Relaxed structures from a DFT study of Ge on Ga's site next to a vacancy of Ga in GaN (P63mc)

They can include metastable forms and reference structures, such as a clean host or a free molecule. Learned potentials proposed many of the starting structures, and made any amorphous part.

A periodic cell (Ga148GeN150, net moment 2 μB), relaxed in HSE06:
299
Lattice="15.9242 0 0 -7.9621 13.7908 0 0 0 15.534" pbc="T T T"
Ga 3.203 1.854 0.006
Ga 9.521 1.884 0.013
Ga 1.598 4.589 0.003
Ga 4.779 4.603 0
Ga -0.002 7.351 0
Ga 6.367 7.356 -0.001
Ga 1.592 10.105 -0.001
Ga 7.967 10.102 -0.001
Ga 3.205 12.83 0.016
Ga -3.181 12.87 0
N 0.012 1.837 1.875
N -3.184 7.355 1.949
N -6.369 12.871 1.948
N 3.191 1.843 1.954
N 6.365 1.842 1.952
N 9.542 1.847 1.955
N -1.585 4.602 1.951
N 1.593 4.594 1.952
N 4.775 4.599 1.953
N 7.957 4.6 1.954
N 11.132 4.611 1.955
N 0.005 7.357 1.954
N 3.184 7.353 1.952
N 6.366 7.355 1.953
N 9.548 7.36 1.955
N -4.777 10.114 1.951
N -1.591 10.113 1.952
N 1.593 10.11 1.953
N 4.777 10.113 1.952
N 7.963 10.107 1.955
N -3.183 12.873 1.953
N 0.001 12.873 1.953
N 3.186 12.861 1.957
N 6.377 12.857 1.951
N 12.733 1.842 2.204
Ga 1.614 0.911 2.579
Ga 4.782 0.918 2.592
Ga 7.951 0.92 2.59
Ga 11.097 0.896 2.589
Ga 14.359 0.888 2.564
Ga -0.003 3.691 2.578
Ga 3.189 3.682 2.593
Ga 6.369 3.681 2.59
Ga 9.553 3.689 2.593
Ga 12.73 3.732 2.573
Ga -1.59 6.442 2.582
Ga 1.592 6.438 2.589
Ga 4.777 6.437 2.59
Ga 7.96 6.439 2.589
Ga 11.141 6.445 2.584
Ga -3.184 9.192 2.584
Ga 0 9.193 2.589
Ga 3.186 9.192 2.588
Ga 6.37 9.192 2.59
Ga 9.555 9.193 2.59
Ga -4.773 11.948 2.587
Ga -1.591 11.95 2.588
Ga 1.587 11.944 2.59
Ga 4.783 11.947 2.593
Ga 7.967 11.94 2.588
N 1.589 0.922 4.526
N 4.776 0.919 4.543
N 7.959 0.919 4.542
N 11.137 0.914 4.545
N 14.345 0.918 4.524
N 0.001 3.67 4.526
N 3.185 3.677 4.543
N 6.367 3.678 4.543
N 9.551 3.679 4.545
N 12.737 3.688 4.54
N -1.591 6.437 4.538
N 1.592 6.433 4.541
N 4.776 6.436 4.543
N 7.96 6.437 4.543
N 11.145 6.44 4.541
N -3.185 9.195 4.539
N 0 9.193 4.542
N 3.185 9.193 4.541
N 6.369 9.194 4.543
N 9.555 9.195 4.543
N 1.591 11.95 4.542
N 7.965 11.95 4.54
N -4.777 11.953 4.54
N -1.593 11.952 4.541
N 4.778 11.952 4.543
Ga 0.003 1.839 5.179
Ga 3.185 1.839 5.176
Ga 6.368 1.84 5.18
Ga 9.549 1.842 5.182
Ga 12.74 1.842 5.158
Ga -1.592 4.599 5.172
Ga 1.591 4.596 5.175
Ga 4.777 4.598 5.181
Ga 7.959 4.599 5.179
Ga 11.144 4.603 5.177
Ga -3.185 7.355 5.176
Ga -0.001 7.355 5.178
Ga 3.184 7.354 5.179
Ga 6.369 7.355 5.179
Ga 9.554 7.356 5.178
Ga -4.776 10.112 5.178
Ga -1.593 10.112 5.178
Ga 1.592 10.111 5.179
Ga 4.777 10.111 5.179
Ga 7.963 10.111 5.18
Ga -6.369 12.87 5.175
Ga -3.185 12.87 5.179
Ga -0.001 12.871 5.178
Ga 3.184 12.866 5.182
Ga 6.373 12.869 5.174
N 0.001 1.838 7.127
N 3.183 1.838 7.128
N 6.368 1.839 7.131
N 9.553 1.839 7.132
N 12.741 1.837 7.114
N -1.591 4.596 7.124
N 1.591 4.595 7.127
N 4.775 4.596 7.133
N 7.959 4.598 7.13
N 11.147 4.597 7.129
N -3.184 7.354 7.129
N -0.001 7.354 7.13
N 3.183 7.354 7.132
N 6.368 7.355 7.132
N 9.554 7.355 7.131
N -4.777 10.113 7.131
N -1.593 10.112 7.131
N 1.592 10.112 7.131
N 4.777 10.112 7.13
N 7.962 10.114 7.132
N -6.369 12.872 7.127
N -3.185 12.871 7.132
N -0.001 12.871 7.13
N 3.185 12.87 7.132
N 6.371 12.872 7.125
Ga 1.592 0.918 7.767
Ga 4.776 0.919 7.768
Ga 7.961 0.918 7.766
Ga 11.15 0.921 7.763
Ga 14.329 0.919 7.762
Ga -0.002 3.678 7.766
Ga 3.182 3.677 7.767
Ga 6.369 3.678 7.768
Ga 9.554 3.68 7.765
Ga 12.739 3.675 7.762
Ga -1.594 6.433 7.767
Ga 1.591 6.434 7.767
Ga 4.776 6.436 7.768
Ga 7.962 6.436 7.767
Ga 11.147 6.435 7.768
Ga -3.185 9.192 7.768
Ga -0.001 9.192 7.768
Ga 3.184 9.193 7.768
Ga 6.37 9.194 7.768
Ga 9.555 9.193 7.768
Ga -4.778 11.951 7.768
Ga -1.593 11.95 7.768
Ga 1.591 11.951 7.766
Ga 4.779 11.951 7.765
Ga 7.962 11.953 7.768
N 1.593 0.917 9.719
N 4.775 0.919 9.721
N 7.959 0.918 9.717
N 11.149 0.921 9.716
N 14.331 0.919 9.711
N -0.001 3.677 9.716
N 3.182 3.676 9.722
N 6.368 3.677 9.72
N 9.553 3.68 9.713
N 12.74 3.674 9.712
N -1.594 6.431 9.719
N 1.591 6.433 9.721
N 4.776 6.435 9.72
N 7.961 6.436 9.719
N 11.147 6.434 9.718
N -3.185 9.191 9.721
N -0.001 9.191 9.72
N 3.185 9.193 9.72
N 6.369 9.194 9.72
N 9.555 9.193 9.72
N 1.59 11.95 9.717
N -4.779 11.952 9.722
N -1.593 11.951 9.721
N 4.78 11.951 9.715
N 7.962 11.954 9.72
Ga -0.004 1.837 10.349
Ga 9.553 1.842 10.345
Ga 3.186 12.869 10.346
Ga 3.183 1.838 10.357
Ga 6.369 1.839 10.355
Ga 12.745 1.841 10.363
Ga -1.597 4.592 10.362
Ga 1.588 4.595 10.357
Ga 4.777 4.597 10.355
Ga 7.963 4.598 10.355
Ga 11.149 4.594 10.359
Ga -3.186 7.35 10.36
Ga -0.004 7.351 10.357
Ga 3.183 7.354 10.356
Ga 6.37 7.355 10.355
Ga 9.556 7.353 10.357
Ga -4.777 10.111 10.357
Ga -1.593 10.111 10.357
Ga 1.591 10.112 10.356
Ga 4.778 10.114 10.356
Ga 7.962 10.113 10.356
Ga -6.371 12.871 10.36
Ga -3.185 12.87 10.356
Ga 0 12.871 10.356
Ga 6.369 12.875 10.361
N 0.002 1.839 12.294
N 3.182 1.836 12.315
N 6.368 1.839 12.309
N 9.55 1.844 12.294
N 12.749 1.835 12.312
N -1.59 4.586 12.309
N 1.589 4.593 12.316
N 4.775 4.597 12.308
N 7.957 4.599 12.307
N 11.143 4.592 12.299
N -3.184 7.349 12.312
N -0.003 7.351 12.309
N 3.182 7.353 12.31
N 6.368 7.355 12.308
N 9.554 7.354 12.307
N -4.776 10.113 12.31
N -1.593 10.112 12.31
N 1.592 10.112 12.309
N 4.777 10.113 12.309
N 7.963 10.114 12.307
N -6.37 12.876 12.319
N -3.184 12.87 12.31
N 0.002 12.872 12.31
N 3.186 12.866 12.295
N 6.369 12.874 12.309
Ga 1.581 0.925 12.933
Ga 4.778 0.918 12.942
Ga 7.966 0.923 12.941
Ga 11.16 0.929 12.899
Ga -0.008 3.666 12.926
Ga 3.185 3.678 12.943
Ga 6.37 3.679 12.943
Ga 9.557 3.682 12.94
Ga 1.588 6.435 12.943
Ga 4.777 6.436 12.943
Ga 7.963 6.437 12.943
Ga -3.184 9.187 12.945
Ga -0.001 9.19 12.943
Ga 3.185 9.194 12.943
Ga 6.371 9.194 12.942
Ga 9.554 9.191 12.944
Ga -1.59 11.95 12.944
Ga -4.776 11.951 12.944
Ga 1.597 11.953 12.941
Ga 4.781 11.956 12.938
Ga 14.333 0.927 12.99
Ga 12.731 3.665 13.012
Ga -1.595 6.42 12.953
Ga 11.146 6.423 12.953
Ga 7.955 11.952 12.951
N 10.927 0.798 14.814
N 4.771 0.919 14.897
N 7.948 0.922 14.897
N 14.514 0.863 14.882
N 1.579 0.958 14.924
N 0.006 3.603 14.917
N 3.188 3.681 14.898
N 6.364 3.681 14.898
N 9.539 3.693 14.895
N 12.715 3.77 14.885
N -1.572 6.429 14.904
N 1.588 6.421 14.899
N 4.774 6.437 14.896
N 7.955 6.442 14.897
N 11.129 6.456 14.901
N -3.182 9.192 14.899
N 0.003 9.192 14.897
N 3.187 9.192 14.898
N 6.37 9.191 14.896
N 9.557 9.195 14.897
N 1.593 11.943 14.898
N 7.976 11.923 14.901
N -4.777 11.961 14.898
N -1.59 11.952 14.899
N 4.795 11.955 14.897
Ge -0.022 1.811 15.506
Ga 6.362 1.844 15.532
Ga -1.65 4.556 15.525
Ga 7.958 4.608 15.532
Ga 11.167 4.586 15.521
Ga -3.185 7.339 15.523
Ga 3.183 7.351 15.532
Ga 9.552 7.359 15.532
Ga -4.776 10.11 15.529
Ga -1.591 10.11 15.531
Ga 4.785 10.112 15.531
Ga -6.378 12.859 15.53
Ga 0.004 12.874 15.531
Ga 6.39 12.887 15.527

A periodic cell (Ga148GeN150, charge -1, net moment 1 μB), relaxed in HSE06:
299
Lattice="15.9242 0 0 -7.9621 13.7908 0 0 0 15.534" pbc="T T T"
Ge 0.007 1.843 0.045
Ga 3.183 1.845 0.02
Ga 6.371 1.837 0.003
Ga 9.574 1.832 0.015
Ga -1.611 4.591 0.008
Ga 1.597 4.593 0.02
Ga 4.779 4.598 0.005
Ga 7.968 4.594 0.005
Ga 11.155 4.59 0.015
Ga -3.185 7.352 0.002
Ga 0 7.355 0.005
Ga 3.184 7.358 0.003
Ga 6.37 7.361 0.005
Ga 9.557 7.356 0.003
Ga -4.78 10.115 0.002
Ga -1.591 10.114 0.001
Ga 1.595 10.117 0.004
Ga 4.781 10.133 0.014
Ga 7.96 10.124 0.015
Ga -6.384 12.858 0.008
Ga -3.185 12.871 0.005
Ga 0.004 12.872 0.004
Ga 3.194 12.877 0.009
Ga 12.748 1.844 0.086
Ga 6.379 12.876 0.086
N 0.176 1.94 1.825
N 12.618 1.914 1.935
N -1.594 4.608 1.949
N 6.374 12.729 1.936
N -6.361 12.865 1.949
N 3.215 1.832 1.958
N 6.368 1.837 1.953
N 9.523 1.832 1.958
N 1.601 4.627 1.958
N 4.777 4.597 1.955
N 7.96 4.597 1.955
N 11.135 4.63 1.958
N -3.182 7.361 1.953
N -0.002 7.361 1.955
N 3.182 7.355 1.953
N 6.369 7.354 1.955
N 9.556 7.356 1.953
N -4.771 10.113 1.953
N -1.593 10.113 1.953
N 1.585 10.112 1.955
N 4.756 10.09 1.958
N 7.985 10.086 1.958
N -3.181 12.867 1.955
N -0.005 12.866 1.955
N 3.175 12.866 1.954
Ga 1.571 0.92 2.559
Ga 4.785 0.916 2.59
Ga 7.959 0.917 2.588
Ga 11.183 0.931 2.572
Ga 12.736 3.644 2.575
Ga -0.01 3.659 2.559
Ga 3.177 3.673 2.582
Ga 6.371 3.676 2.586
Ga 9.566 3.669 2.578
Ga -1.594 6.432 2.587
Ga 1.593 6.445 2.59
Ga 4.776 6.438 2.586
Ga 7.963 6.437 2.585
Ga 11.145 6.441 2.589
Ga -3.183 9.195 2.588
Ga -0.001 9.196 2.589
Ga 3.182 9.193 2.588
Ga 6.368 9.208 2.578
Ga 9.558 9.189 2.589
Ga -1.591 11.95 2.589
Ga -4.781 11.953 2.587
Ga 1.6 11.956 2.587
Ga 4.806 11.978 2.572
Ga 7.931 11.967 2.575
N 1.595 0.919 4.523
N 4.779 0.916 4.545
N 7.952 0.916 4.546
N 11.128 0.913 4.544
N 0.001 3.68 4.523
N 3.184 3.677 4.54
N 6.367 3.676 4.543
N 9.552 3.678 4.541
N 12.733 3.694 4.545
N -1.592 6.437 4.543
N 1.59 6.44 4.545
N 4.775 6.435 4.543
N 7.962 6.436 4.543
N 11.146 6.443 4.546
N -3.184 9.194 4.544
N -0.003 9.194 4.545
N 3.177 9.187 4.546
N 6.369 9.192 4.541
N 9.561 9.189 4.546
N -1.594 11.95 4.545
N 1.587 11.949 4.545
N 4.762 11.938 4.544
N 7.973 11.938 4.545
N -4.777 11.952 4.543
N 14.327 0.917 4.812
Ga 3.186 1.836 5.165
Ga 6.368 1.838 5.178
Ga 9.547 1.836 5.169
Ga 0.038 1.861 5.163
Ga 12.689 1.864 5.152
Ga -1.595 4.592 5.167
Ga 1.59 4.599 5.165
Ga 4.776 4.596 5.173
Ga 7.963 4.596 5.172
Ga 11.143 4.603 5.171
Ga -3.185 7.355 5.177
Ga -0.003 7.356 5.177
Ga 3.183 7.354 5.178
Ga 6.369 7.356 5.172
Ga 9.554 7.355 5.178
Ga -4.778 10.113 5.177
Ga -1.593 10.113 5.178
Ga 1.591 10.113 5.177
Ga 4.771 10.108 5.169
Ga 7.965 10.107 5.171
Ga 6.366 12.815 5.152
Ga -6.375 12.871 5.167
Ga -3.186 12.869 5.177
Ga -0.001 12.87 5.177
Ga 3.184 12.871 5.171
N 0.009 1.844 7.13
N 3.185 1.838 7.125
N 6.368 1.839 7.134
N 9.549 1.839 7.13
N 12.728 1.844 7.128
N -1.592 4.598 7.127
N 1.592 4.598 7.125
N 4.776 4.596 7.13
N 7.96 4.597 7.13
N 11.143 4.6 7.131
N -3.185 7.356 7.133
N -0.001 7.355 7.133
N 3.184 7.353 7.134
N 6.368 7.353 7.13
N 9.553 7.354 7.134
N -4.777 10.113 7.133
N -1.593 10.113 7.134
N 1.591 10.112 7.133
N 4.775 10.108 7.13
N 7.963 10.109 7.131
N -6.369 12.872 7.127
N -3.185 12.871 7.133
N -0.002 12.871 7.133
N 3.182 12.87 7.132
N 6.369 12.859 7.128
Ga 14.327 0.917 7.741
Ga 1.595 0.917 7.762
Ga 4.776 0.92 7.764
Ga 7.961 0.919 7.766
Ga 11.142 0.919 7.762
Ga -0.001 3.681 7.762
Ga 3.183 3.677 7.76
Ga 6.369 3.678 7.766
Ga 9.553 3.677 7.763
Ga 12.737 3.679 7.761
Ga -1.593 6.435 7.764
Ga 1.592 6.435 7.764
Ga 4.777 6.435 7.766
Ga 7.96 6.435 7.766
Ga 11.145 6.435 7.766
Ga -3.186 9.194 7.767
Ga 0 9.194 7.767
Ga 3.184 9.193 7.766
Ga 6.368 9.193 7.763
Ga 9.553 9.193 7.766
Ga 4.774 11.949 7.762
Ga 7.962 11.949 7.761
Ga -4.779 11.952 7.764
Ga -1.593 11.952 7.767
Ga 1.592 11.952 7.765
N 1.594 0.919 9.717
N 4.776 0.92 9.72
N 7.961 0.919 9.721
N 11.146 0.92 9.718
N 14.331 0.919 9.702
N 0 3.68 9.717
N 3.184 3.677 9.718
N 6.369 3.678 9.721
N 9.553 3.678 9.718
N 12.739 3.678 9.717
N -1.593 6.436 9.719
N 1.592 6.435 9.72
N 4.777 6.435 9.721
N 7.961 6.435 9.721
N 11.147 6.436 9.72
N -3.185 9.194 9.721
N 0 9.194 9.721
N 3.184 9.194 9.721
N 6.369 9.193 9.718
N 9.555 9.194 9.72
N -4.777 11.952 9.719
N -1.593 11.952 9.721
N 1.591 11.951 9.719
N 4.777 11.952 9.717
N 7.962 11.952 9.717
Ga -0.004 1.836 10.338
Ga 3.184 1.839 10.354
Ga 6.37 1.839 10.357
Ga 9.556 1.839 10.357
Ga 12.742 1.837 10.351
Ga -1.594 4.597 10.352
Ga 1.592 4.597 10.354
Ga 4.777 4.597 10.356
Ga 7.963 4.597 10.358
Ga 11.146 4.596 10.355
Ga -3.186 7.355 10.356
Ga 0 7.355 10.355
Ga 3.185 7.356 10.357
Ga 6.37 7.356 10.358
Ga 9.554 7.355 10.357
Ga -4.778 10.113 10.356
Ga -1.592 10.113 10.357
Ga 1.593 10.114 10.357
Ga 4.778 10.115 10.357
Ga 7.961 10.113 10.355
Ga -6.371 12.87 10.352
Ga -3.185 12.871 10.355
Ga 0.001 12.872 10.357
Ga 3.185 12.872 10.354
Ga 6.369 12.875 10.351
N 0 1.839 12.29
N 3.182 1.838 12.311
N 6.369 1.838 12.31
N 9.558 1.839 12.307
N 12.748 1.836 12.305
N -1.59 4.596 12.306
N 1.591 4.595 12.311
N 4.776 4.596 12.31
N 7.963 4.596 12.311
N 11.148 4.596 12.305
N -3.184 7.354 12.309
N 0 7.355 12.308
N 3.184 7.355 12.31
N 6.37 7.356 12.311
N 9.555 7.355 12.309
N -4.777 10.114 12.309
N -1.592 10.114 12.309
N 1.593 10.114 12.309
N 4.779 10.116 12.307
N 7.961 10.115 12.305
N -6.369 12.874 12.306
N -3.185 12.872 12.308
N 0.001 12.872 12.309
N 3.186 12.872 12.301
N 6.372 12.881 12.305
Ga 1.584 0.921 12.925
Ga 4.777 0.919 12.946
Ga 7.967 0.92 12.949
Ga -0.003 3.67 12.925
Ga 3.185 3.678 12.949
Ga 6.371 3.677 12.948
Ga 12.739 3.673 12.95
Ga -1.592 6.435 12.945
Ga 1.592 6.436 12.946
Ga 4.778 6.437 12.948
Ga 7.962 6.436 12.949
Ga 11.147 6.433 12.948
Ga -3.185 9.194 12.946
Ga 0.002 9.195 12.947
Ga 3.188 9.198 12.949
Ga 9.552 9.195 12.948
Ga -4.778 11.953 12.945
Ga -1.59 11.953 12.947
Ga 1.597 11.955 12.948
Ga 7.958 11.954 12.95
Ga 11.154 0.918 12.951
Ga 14.339 0.924 12.951
Ga 9.558 3.675 12.952
Ga 6.369 9.198 12.952
Ga 4.78 11.959 12.951
N 1.543 0.945 14.894
N 4.765 0.92 14.897
N 7.964 0.92 14.897
N 11.165 0.916 14.887
N 14.401 0.96 14.916
N -0.003 3.622 14.894
N 3.181 3.676 14.9
N 6.369 3.677 14.899
N 9.558 3.675 14.9
N 12.744 3.68 14.885
N -1.585 6.428 14.896
N 1.586 6.425 14.897
N 4.776 6.436 14.899
N 7.962 6.436 14.9
N 11.149 6.435 14.897
N -3.184 9.194 14.897
N 0.001 9.193 14.898
N 3.186 9.196 14.897
N 6.369 9.199 14.9
N 9.555 9.196 14.897
N -4.78 11.962 14.896
N -1.593 11.953 14.898
N 1.593 11.952 14.897
N 4.783 11.969 14.887
N 7.966 11.955 14.885

A periodic cell (Ga148GeN150, charge -2), relaxed in HSE06:
299
Lattice="15.9242 0 0 -7.9621 13.7908 0 0 0 15.534" pbc="T T T"
Ge 0.006 1.842 0.034
Ga 3.178 1.843 0.024
Ga 6.37 1.836 0.006
Ga 9.577 1.83 0.018
Ga -1.612 4.588 0.007
Ga 1.592 4.589 0.024
Ga 4.777 4.597 0.008
Ga 7.968 4.593 0.008
Ga 11.158 4.587 0.018
Ga -3.185 7.351 0.004
Ga -0.001 7.354 0.008
Ga 3.182 7.358 0.006
Ga 6.369 7.363 0.008
Ga 9.557 7.357 0.007
Ga -4.782 10.115 0.004
Ga -1.592 10.114 0.004
Ga 1.595 10.117 0.006
Ga 4.781 10.138 0.018
Ga 7.959 10.128 0.018
Ga -6.387 12.86 0.007
Ga -3.187 12.872 0.008
Ga 0.004 12.873 0.006
Ga 3.196 12.878 0.006
Ga 12.741 1.847 0.064
Ga 6.377 12.869 0.064
N 0.193 1.95 1.803
N 12.584 1.932 1.895
N -1.594 4.606 1.945
N 6.373 12.691 1.895
N -6.363 12.866 1.945
N 3.175 12.866 1.949
N 3.213 1.83 1.96
N 6.366 1.836 1.955
N 9.52 1.83 1.958
N 1.598 4.626 1.96
N 4.776 4.596 1.957
N 7.96 4.597 1.957
N 11.135 4.633 1.959
N -3.183 7.361 1.955
N -0.003 7.361 1.957
N 3.18 7.353 1.955
N 6.368 7.354 1.957
N 9.556 7.356 1.955
N -4.771 10.113 1.955
N -1.593 10.113 1.955
N 1.584 10.111 1.956
N 4.752 10.088 1.958
N 7.987 10.085 1.959
N -3.182 12.866 1.957
N -0.006 12.866 1.956
Ga 1.559 0.92 2.571
Ga 4.781 0.917 2.594
Ga 7.96 0.918 2.591
Ga 11.193 0.932 2.578
Ga -0.017 3.649 2.571
Ga 12.74 3.633 2.582
Ga 3.172 3.671 2.584
Ga 6.37 3.675 2.588
Ga 9.57 3.667 2.579
Ga -1.594 6.427 2.59
Ga 1.591 6.441 2.594
Ga 4.775 6.438 2.588
Ga 7.963 6.437 2.587
Ga 11.144 6.439 2.593
Ga -3.184 9.194 2.591
Ga -0.001 9.196 2.592
Ga 3.182 9.193 2.591
Ga 6.368 9.213 2.579
Ga 9.556 9.191 2.593
Ga -4.787 11.955 2.59
Ga -1.592 11.951 2.592
Ga 1.604 11.959 2.589
Ga 4.811 11.986 2.578
Ga 7.924 11.975 2.582
N 1.595 0.922 4.526
N 4.779 0.918 4.548
N 7.954 0.918 4.548
N 11.134 0.917 4.544
N 0.003 3.679 4.526
N 3.185 3.678 4.541
N 6.368 3.677 4.544
N 9.552 3.678 4.541
N 12.733 3.69 4.544
N -1.593 6.436 4.545
N 1.591 6.439 4.548
N 4.775 6.435 4.544
N 7.961 6.435 4.544
N 11.145 6.442 4.549
N -3.185 9.194 4.546
N -0.003 9.194 4.547
N 3.179 9.188 4.548
N 6.369 9.192 4.541
N 9.558 9.19 4.549
N 1.588 11.95 4.546
N 4.768 11.942 4.544
N 7.969 11.941 4.544
N -4.777 11.952 4.545
N -1.594 11.95 4.547
N 14.333 0.92 4.759
Ga -0.035 1.819 5.15
Ga 12.768 1.82 5.135
Ga 6.367 12.906 5.135
Ga 3.173 1.834 5.166
Ga 6.369 1.837 5.179
Ga 9.562 1.834 5.169
Ga -1.595 4.58 5.164
Ga 1.582 4.589 5.166
Ga 4.774 4.595 5.174
Ga 7.965 4.595 5.172
Ga 11.153 4.592 5.17
Ga -3.185 7.352 5.177
Ga -0.003 7.352 5.177
Ga 3.183 7.355 5.179
Ga 6.369 7.36 5.172
Ga 9.554 7.355 5.179
Ga -4.78 10.115 5.177
Ga -1.594 10.113 5.179
Ga 1.593 10.116 5.176
Ga 4.777 10.123 5.169
Ga 7.96 10.121 5.17
Ga -6.386 12.878 5.164
Ga -3.189 12.871 5.177
Ga 0.002 12.872 5.176
Ga 3.196 12.878 5.167
N 3.191 1.839 7.127
N 6.368 1.84 7.135
N 9.544 1.84 7.131
N 12.708 1.856 7.146
N -1.591 4.599 7.129
N 1.596 4.603 7.127
N 4.777 4.597 7.132
N 7.959 4.598 7.131
N 11.141 4.604 7.132
N -3.185 7.357 7.134
N -0.001 7.357 7.134
N 3.184 7.354 7.135
N 6.368 7.353 7.131
N 9.553 7.354 7.135
N -4.776 10.112 7.134
N -1.593 10.113 7.135
N 1.59 10.112 7.134
N 4.773 10.104 7.131
N 7.965 10.105 7.132
N 6.369 12.836 7.146
N -6.368 12.872 7.129
N -3.184 12.87 7.134
N -0.003 12.87 7.134
N 3.181 12.87 7.133
N 0.031 1.857 7.151
Ga 14.328 0.918 7.673
Ga 1.592 0.923 7.761
Ga 4.776 0.92 7.763
Ga 7.962 0.92 7.764
Ga 11.147 0.924 7.759
Ga 0.002 3.676 7.761
Ga 3.181 3.676 7.759
Ga 6.369 3.678 7.765
Ga 9.555 3.676 7.76
Ga 12.735 3.673 7.759
Ga -1.593 6.431 7.761
Ga 1.592 6.434 7.763
Ga 4.777 6.436 7.765
Ga 7.96 6.435 7.765
Ga 11.145 6.435 7.764
Ga -3.186 9.193 7.767
Ga 0 9.194 7.767
Ga 3.185 9.194 7.764
Ga 6.368 9.196 7.76
Ga 9.552 9.193 7.764
Ga -4.782 11.954 7.761
Ga -1.593 11.953 7.767
Ga 1.596 11.954 7.762
Ga 4.781 11.95 7.759
Ga 7.956 11.951 7.759
N 1.601 0.917 9.721
N 4.778 0.92 9.721
N 7.959 0.919 9.721
N 11.14 0.918 9.721
N 14.331 0.919 9.681
N 0.001 3.687 9.721
N 3.185 3.678 9.719
N 6.369 3.678 9.722
N 9.552 3.679 9.718
N 12.738 3.685 9.721
N -1.593 6.44 9.718
N 1.593 6.437 9.721
N 4.777 6.435 9.722
N 7.961 6.435 9.722
N 11.146 6.438 9.721
N -3.185 9.194 9.722
N -0.001 9.194 9.722
N 3.183 9.192 9.721
N 6.369 9.192 9.718
N 9.556 9.192 9.721
N 1.588 11.95 9.718
N 4.772 11.948 9.72
N 7.967 11.948 9.721
N -4.774 11.95 9.718
N -1.593 11.952 9.722
Ga -0.01 1.833 10.318
Ga 12.747 1.833 10.331
Ga -1.594 4.598 10.349
Ga -6.37 12.87 10.349
Ga 3.184 12.871 10.349
Ga 6.369 12.882 10.331
Ga 3.184 1.839 10.353
Ga 6.37 1.838 10.357
Ga 9.556 1.839 10.354
Ga 1.592 4.597 10.353
Ga 4.776 4.597 10.357
Ga 7.964 4.596 10.358
Ga 11.146 4.596 10.353
Ga -3.186 7.354 10.355
Ga -0.001 7.355 10.355
Ga 3.184 7.357 10.357
Ga 6.37 7.357 10.358
Ga 9.554 7.355 10.357
Ga -4.779 10.113 10.355
Ga -1.593 10.113 10.357
Ga 1.593 10.115 10.356
Ga 4.778 10.115 10.354
Ga 7.96 10.114 10.353
Ga -3.186 12.871 10.355
Ga 0.001 12.872 10.356
N 0.001 1.84 12.279
N 3.184 1.84 12.311
N 6.369 1.838 12.311
N 9.554 1.841 12.305
N 12.747 1.836 12.294
N -1.59 4.6 12.302
N 1.592 4.597 12.311
N 4.776 4.596 12.312
N 7.962 4.597 12.312
N 11.144 4.598 12.303
N -3.185 7.355 12.309
N 0 7.356 12.309
N 3.184 7.355 12.311
N 6.369 7.356 12.312
N 9.554 7.355 12.31
N -4.778 10.114 12.309
N -1.593 10.113 12.311
N 1.592 10.113 12.309
N 4.778 10.112 12.305
N 7.961 10.111 12.303
N -6.366 12.873 12.302
N -3.184 12.872 12.309
N 0 12.872 12.309
N 3.181 12.87 12.296
N 6.371 12.879 12.294
Ga 1.582 0.921 12.917
Ga 4.776 0.919 12.948
Ga 11.153 0.918 12.939
Ga 14.339 0.924 12.937
Ga -0.004 3.669 12.917
Ga 6.371 3.677 12.95
Ga 12.739 3.673 12.938
Ga -1.592 6.434 12.946
Ga 1.591 6.436 12.948
Ga 4.777 6.437 12.95
Ga 11.146 6.432 12.95
Ga -3.186 9.193 12.948
Ga 0.002 9.195 12.948
Ga 9.55 9.196 12.95
Ga -4.779 11.954 12.946
Ga -1.591 11.954 12.948
Ga 1.597 11.955 12.948
Ga 4.779 11.959 12.939
Ga 7.958 11.954 12.939
Ga 7.967 0.92 12.95
Ga 3.184 3.677 12.951
Ga 9.558 3.675 12.952
Ga 7.962 6.436 12.951
Ga 3.188 9.198 12.95
Ga 6.369 9.199 12.952
N 1.544 0.943 14.884
N 4.764 0.92 14.898
N 7.963 0.92 14.898
N 11.158 0.912 14.872
N 14.4 0.959 14.9
N -0.004 3.624 14.884
N 3.18 3.675 14.901
N 6.368 3.677 14.901
N 9.558 3.674 14.901
N 12.744 3.686 14.87
N -1.586 6.429 14.896
N 1.586 6.424 14.898
N 4.775 6.435 14.901
N 7.961 6.436 14.901
N 11.148 6.435 14.897
N -3.185 9.194 14.899
N 0 9.192 14.899
N 3.185 9.195 14.898
N 6.369 9.199 14.901
N 9.554 9.195 14.897
N -4.78 11.962 14.896
N -1.594 11.953 14.899
N 1.591 11.951 14.897
N 4.777 11.966 14.872
N 7.971 11.952 14.87
